Relaxed structures from a DFT study of these cases:
- cleavage on the (110) plane of GaP (F-43m)
- the (110) surface of GaP (F-43m); cut between atomic planes 1.93 Å apart, with Ga and P outermost on both sides

They can include metastable forms, forms that only their symmetry keeps from distorting, and reference structures, such as a clean host or a free molecule. Many lattices were held, and may come from another functional. Learned potentials proposed many of the starting structures, and made any amorphous part.

The crystal (GaP), relaxed in r2SCAN with the lattice free:
{"group": "F-43m", "cell": {"a": 5.452}, "sites": [["Ga", "4a", 0, 0, 0], ["P", "4c", 0.25, 0.25, 0.25]]}

A slab (10 Ga and 10 P atoms), relaxed in r2SCAN with the first 4 atoms held:
20
Lattice="3.8553 0 0 0 5.4522 0 0 0 29.8" pbc="T T F"
Ga 0 0 13.962
P 1.928 1.363 13.962
Ga 1.928 2.726 15.889
P 0 4.089 15.889
P 1.936 1.49 6.055
Ga 0.009 0.361 6.666
Ga 1.935 2.701 8.099
P 0.008 4.064 8.193
P 1.933 1.369 10.086
Ga 0.005 5.451 10.13
Ga 1.929 2.719 12.023
P 0.001 4.082 12.042
P 1.929 1.355 17.809
Ga 0.002 5.445 17.828
Ga 1.933 2.725 19.721
P 0.005 4.096 19.765
P 1.935 1.338 21.658
Ga 0.008 5.427 21.752
Ga 1.936 3.087 23.184
P 0.009 4.217 23.796

The crystal (GaP), relaxed in PBEsol with the lattice free:
{"group": "F-43m", "cell": {"a": 5.441}, "sites": [["Ga", "4a", 0, 0, 0], ["P", "4d", 0.25, 0.25, 0.75]]}
